Relaxed point defects in TiS3 (P21/m)

Each is one defect in a periodic cell, named by the atoms that it adds and removes. Nearby atoms may have rearranged, and its site needn't be the most stable one. Unless it was free, the lattice is the bulk crystal's, which may come from another functional.

Ti in place of one S atom (S35Ti13, charge +4), loosely relaxed in r2SCAN+rVV10:
48
Lattice="3.8398 0 8.7501 9.9919 0 0.0166 0 10.2077 0" pbc="T T T"
S 6.591 2.552 1.528
S 4.627 5.95 1.528
S 9.66 5.954 1.517
S 1.626 9.339 1.542
S 6.584 9.348 1.512
S 1.631 2.546 1.555
S 4.572 2.552 1.584
S 9.595 2.578 1.612
S 1.694 5.943 1.55
S 6.644 5.945 1.566
S 9.59 9.339 1.62
S 4.567 9.354 1.588
Ti 5.587 0.847 3.023
Ti 10.614 0.847 2.993
Ti 5.614 4.258 3.044
Ti 10.648 4.304 3.033
Ti 5.62 7.638 3.036
Ti 10.644 7.6 3.026
S 8.072 0.846 3.935
S 3.132 4.257 3.949
S 8.152 4.316 3.896
S 3.133 7.647 3.944
S 8.151 7.588 3.891
S 3.055 0.851 4.003
S 5.617 5.952 4.837
S 5.594 2.532 4.866
S 10.594 2.562 4.935
S 10.624 5.953 4.86
S 10.603 9.336 4.937
S 5.597 9.366 4.86
Ti 7.929 2.717 5.589
Ti 7.927 9.189 5.587
Ti 3.188 2.64 5.745
Ti 3.143 5.952 5.744
Ti 3.194 9.257 5.734
Ti 8.064 5.953 5.761
Ti 10.425 0.845 6.334
S 4.219 0.837 7.101
S 8.376 0.85 7.243
S 7.02 4.217 7.231
S 9.035 4.229 7.215
S 12.088 4.283 7.239
S 7.032 7.697 7.247
S 9.047 7.673 7.203
S 4.115 4.262 7.291
S 4.131 7.627 7.273
S 12.104 7.643 7.251
S 12.268 0.879 7.732

Ti in place of one S atom (S35Ti13, charge +6), loosely relaxed in r2SCAN+rVV10:
48
Lattice="3.8398 0 8.7501 9.9919 0 0.0166 0 10.2077 0" pbc="T T T"
S 4.83 2.657 1.178
Ti 3.175 1.028 1.296
S 1.578 2.722 1.383
S 1.656 9.316 1.444
S 6.683 9.406 1.513
S 6.728 5.945 1.625
S 1.708 5.965 1.617
S 4.7 6.003 1.598
S 9.682 6.021 1.628
S 4.651 9.233 1.551
S 9.591 2.537 1.724
S 9.643 9.469 1.749
S 6.589 2.543 2.195
Ti 10.669 4.353 3.146
Ti 5.724 7.618 3.131
Ti 10.711 7.648 3.149
Ti 5.74 0.568 3.177
Ti 10.674 0.859 3.238
Ti 5.65 4.501 3.181
S 3.322 1.006 3.846
S 3.291 4.272 3.975
S 3.228 7.691 3.969
S 8.215 7.666 4.01
S 8.093 0.877 4.12
S 8.147 4.249 4.078
S 10.722 2.619 4.931
S 10.7 5.989 4.925
S 10.751 9.395 4.915
S 5.736 6.01 4.969
S 5.754 9.309 4.958
Ti 3.052 2.692 5.788
Ti 3.211 6.037 5.798
Ti 8.227 5.98 5.832
Ti 8.228 9.272 5.835
Ti 3.253 9.372 5.756
Ti 8.417 2.621 5.86
S 4.374 1.014 6.989
S 9.322 0.794 7.226
S 4.226 4.291 7.235
S 12.364 0.885 7.326
S 7.217 4.227 7.27
S 12.198 4.358 7.33
S 9.265 7.642 7.308
S 4.24 7.748 7.274
S 12.213 7.736 7.287
S 9.243 4.307 7.351
S 7.239 7.636 7.364
S 7.298 0.888 7.483

Ti in place of one S atom (S35Ti13, charge -2), loosely relaxed in r2SCAN+rVV10:
48
Lattice="3.8398 0 8.7501 9.9919 0 0.0166 0 10.2077 0" pbc="T T T"
Ti 5.757 0.829 0.433
S 1.799 2.519 1.531
S 9.572 2.551 1.53
S 4.623 5.939 1.529
S 6.632 5.938 1.495
S 1.696 5.952 1.476
S 9.672 5.96 1.501
S 1.789 9.381 1.525
S 9.574 9.365 1.534
S 6.975 2.485 1.643
S 4.381 9.452 1.648
S 4.393 2.445 1.652
S 6.973 9.4 1.658
Ti 10.652 0.851 2.937
Ti 5.649 4.124 2.964
Ti 10.68 4.196 2.968
Ti 10.675 7.707 2.973
Ti 5.636 7.758 2.959
Ti 5.669 0.848 3.119
S 3.14 4.22 3.927
S 8.167 4.309 3.859
S 8.159 7.612 3.864
S 3.14 7.68 3.927
S 3.105 0.848 4.013
S 8.155 0.859 3.954
S 5.645 5.952 4.732
S 10.619 2.549 4.802
S 10.649 5.959 4.757
S 10.62 9.37 4.8
S 5.655 2.56 4.897
S 5.661 9.34 4.893
Ti 8.142 2.676 5.573
Ti 8.154 9.249 5.582
Ti 3.069 2.557 5.733
Ti 3.133 5.955 5.661
Ti 8.131 5.959 5.666
Ti 3.073 9.353 5.733
S 9.165 4.253 7.149
S 8.298 0.864 7.181
S 11.925 0.852 7.222
S 7.146 4.234 7.183
S 4.129 4.257 7.177
S 12.1 4.293 7.235
S 4.13 7.636 7.174
S 12.101 7.629 7.236
S 7.149 7.702 7.178
S 9.167 7.659 7.161
S 3.978 0.845 7.309

Ti in place of one S atom (S35Ti13, charge +3, atomic moments summing to 0.8 μB), loosely relaxed in r2SCAN+rVV10:
48
Lattice="3.8398 0 8.7501 9.9919 0 0.0166 0 10.2077 0" pbc="T T T"
Ti 8.263 0.85 0.794
S 6.726 2.649 1.392
S 9.702 2.667 1.405
S 9.702 9.244 1.41
S 6.73 9.261 1.394
S 1.679 5.95 1.505
S 4.695 5.957 1.548
S 6.712 5.957 1.545
S 1.729 2.496 1.568
S 4.704 2.49 1.552
S 9.652 5.957 1.562
S 1.727 9.403 1.56
S 4.709 9.41 1.556
Ti 5.707 4.281 3.049
Ti 5.726 0.85 3.074
Ti 10.681 0.852 3.093
Ti 10.671 4.29 3.057
Ti 5.71 7.626 3.058
Ti 10.669 7.621 3.058
S 3.203 0.846 3.921
S 8.195 0.851 3.863
S 3.185 4.295 3.859
S 8.18 4.251 3.922
S 3.181 7.615 3.862
S 8.184 7.659 3.925
S 5.67 2.539 4.829
S 10.686 2.555 4.825
S 5.677 5.954 4.825
S 10.693 5.953 4.83
S 5.671 9.375 4.833
S 10.685 9.356 4.826
Ti 3.166 2.659 5.586
Ti 3.16 9.255 5.591
Ti 8.179 2.563 5.718
Ti 3.199 5.956 5.69
Ti 8.178 5.955 5.715
Ti 8.179 9.351 5.719
S 7.151 0.856 7.181
S 9.192 0.853 7.193
S 4.189 4.192 7.163
S 7.167 4.257 7.207
S 9.186 4.256 7.207
S 12.164 4.26 7.171
S 12.164 7.647 7.176
S 4.189 7.717 7.164
S 7.17 7.66 7.208
S 9.188 7.658 7.205
S 12.763 0.853 7.282

Ti in place of one S atom (S35Ti13, charge +5, atomic moments summing to 0.8 μB), loosely relaxed in r2SCAN+rVV10:
48
Lattice="3.8398 0 8.7501 9.9919 0 0.0166 0 10.2077 0" pbc="T T T"
Ti 3.207 0.974 1.339
S 4.751 2.814 1.306
S 1.631 2.743 1.443
S 1.673 9.327 1.492
S 4.714 9.262 1.542
S 1.703 5.998 1.622
S 6.724 5.953 1.599
S 9.675 5.996 1.627
S 4.696 6.066 1.608
S 6.757 9.352 1.599
S 9.618 2.531 1.682
S 9.647 9.446 1.687
S 6.635 2.487 2.033
Ti 10.67 4.344 3.131
Ti 5.675 4.439 3.084
Ti 10.697 7.652 3.144
Ti 5.767 0.595 3.173
Ti 10.643 0.873 3.196
Ti 5.731 7.613 3.156
S 3.328 0.979 3.881
S 3.296 4.271 3.991
S 3.225 7.693 3.977
S 8.223 7.662 4.023
S 8.102 0.885 4.137
S 8.128 4.232 4.066
S 10.716 2.616 4.92
S 5.718 5.961 4.94
S 10.697 5.982 4.916
S 10.739 9.403 4.903
S 5.75 9.334 4.966
Ti 3.047 2.686 5.78
Ti 3.202 6.032 5.793
Ti 8.214 5.974 5.817
Ti 8.233 9.29 5.839
Ti 3.242 9.375 5.764
Ti 8.414 2.616 5.872
S 4.352 1.008 7.02
S 4.211 4.286 7.237
S 9.326 0.798 7.257
S 12.338 0.887 7.326
S 7.21 4.233 7.267
S 9.236 4.312 7.348
S 12.184 4.354 7.326
S 7.219 7.636 7.339
S 9.245 7.635 7.315
S 4.223 7.741 7.282
S 12.195 7.733 7.28
S 7.299 0.9 7.486

Ti in place of one S atom (S35Ti13, charge -1, atomic moments summing to 0.9 μB), loosely relaxed in r2SCAN+rVV10:
48
Lattice="3.8398 0 8.7501 9.9919 0 0.0166 0 10.2077 0" pbc="T T T"
Ti 5.744 0.843 0.434
S 1.788 2.521 1.528
S 9.578 2.551 1.531
S 1.697 5.949 1.481
S 4.623 5.946 1.522
S 6.635 5.949 1.483
S 9.675 5.958 1.497
S 1.781 9.377 1.521
S 9.58 9.361 1.534
S 4.379 2.438 1.663
S 6.975 2.479 1.653
S 6.972 9.418 1.664
S 4.372 9.46 1.652
Ti 10.653 0.849 2.936
Ti 5.643 4.157 2.961
Ti 10.679 4.2 2.97
Ti 5.634 7.748 2.955
Ti 10.678 7.702 2.973
Ti 5.657 0.847 3.152
S 3.144 4.226 3.927
S 8.16 4.313 3.855
S 8.162 7.606 3.861
S 3.145 7.678 3.926
S 3.105 0.847 4.019
S 8.151 0.855 3.958
S 5.647 5.954 4.73
S 10.618 2.545 4.8
S 10.648 5.955 4.759
S 10.621 9.367 4.799
S 5.656 2.565 4.892
S 5.66 9.333 4.891
Ti 8.148 2.672 5.565
Ti 8.16 9.245 5.575
Ti 3.069 2.558 5.735
Ti 3.133 5.954 5.665
Ti 8.136 5.955 5.663
Ti 3.073 9.351 5.737
S 9.166 4.251 7.142
S 8.299 0.859 7.182
S 11.931 0.852 7.221
S 7.147 4.229 7.175
S 4.131 4.257 7.181
S 12.104 4.29 7.234
S 4.133 7.636 7.18
S 12.105 7.628 7.236
S 7.153 7.701 7.175
S 9.171 7.654 7.151
S 3.983 0.846 7.309

S in place of one Ti atom (S37Ti11, charge +2), loosely relaxed in r2SCAN+rVV10:
48
Lattice="3.8398 0 8.7501 9.9919 0 0.0166 0 10.2077 0" pbc="T T T"
S 1.682 8.979 1.339
S 1.643 2.897 1.357
S 9.658 2.868 1.418
S 1.649 5.955 1.375
S 9.657 5.966 1.45
S 9.703 9.071 1.435
S 4.646 2.546 1.542
S 6.67 2.53 1.523
S 6.67 5.948 1.53
S 4.659 9.366 1.531
S 6.682 9.364 1.531
S 4.651 5.958 1.557
Ti 5.653 0.848 3.001
Ti 5.669 4.248 3.028
Ti 5.674 7.658 3.03
Ti 10.658 4.273 3.051
Ti 10.676 7.63 3.055
S 10.613 0.851 3.665
S 3.154 4.24 3.911
S 8.173 4.245 3.94
S 3.161 7.667 3.915
S 8.181 7.669 3.94
S 3.114 0.847 3.978
S 8.221 0.852 4.015
S 5.676 2.52 4.793
S 5.67 5.955 4.807
S 10.66 5.955 4.839
S 5.676 9.395 4.793
S 10.657 2.516 4.933
S 10.66 9.394 4.933
Ti 3.189 2.552 5.729
Ti 3.165 5.955 5.67
Ti 8.155 5.957 5.705
Ti 3.189 9.364 5.735
Ti 8.143 2.558 5.773
Ti 8.148 9.352 5.772
S 4.19 7.635 7.148
S 4.216 0.853 7.204
S 4.175 4.272 7.168
S 7.151 4.274 7.224
S 9.17 4.267 7.232
S 12.148 4.258 7.211
S 9.183 7.64 7.226
S 12.161 7.645 7.222
S 7.163 7.651 7.228
S 7.145 0.856 7.267
S 9.159 0.85 7.276
S 12.195 0.854 7.301

S in place of one Ti atom (S37Ti11, charge +1, atomic moments summing to 0.7 μB), loosely relaxed in r2SCAN+rVV10:
48
Lattice="3.8398 0 8.7501 9.9919 0 0.0166 0 10.2077 0" pbc="T T T"
S 1.657 2.775 1.347
S 1.625 9.094 1.332
S 6.659 2.538 1.53
S 4.636 2.569 1.541
S 9.696 2.589 1.547
S 1.694 5.885 1.481
S 9.674 5.937 1.472
S 4.676 5.958 1.545
S 4.612 9.35 1.544
S 6.641 9.359 1.516
S 6.697 5.949 1.557
S 9.675 9.387 1.687
Ti 5.582 0.847 3.004
Ti 10.666 4.249 3.048
Ti 5.679 4.251 3.045
Ti 10.691 7.582 2.979
Ti 5.672 7.658 3.036
S 10.233 0.729 3.476
S 3.211 0.873 3.918
S 3.173 4.243 3.92
S 8.178 4.247 3.947
S 3.172 7.665 3.907
S 8.17 7.669 3.935
S 8.179 0.881 4.029
S 5.727 2.53 4.806
S 5.679 5.957 4.817
S 10.668 5.964 4.83
S 5.71 9.384 4.803
S 10.63 9.356 4.849
S 10.643 2.567 4.9
Ti 3.21 2.536 5.693
Ti 3.165 5.965 5.682
Ti 8.168 5.962 5.703
Ti 3.224 9.417 5.662
Ti 8.195 2.604 5.803
Ti 8.152 9.325 5.785
S 4.187 7.661 7.133
S 4.227 0.859 7.209
S 12.202 0.855 7.218
S 12.178 4.242 7.233
S 4.203 4.27 7.155
S 9.195 4.293 7.241
S 7.166 7.648 7.244
S 9.189 7.631 7.226
S 12.161 7.697 7.202
S 9.19 0.838 7.261
S 7.172 0.867 7.255
S 7.172 4.293 7.251
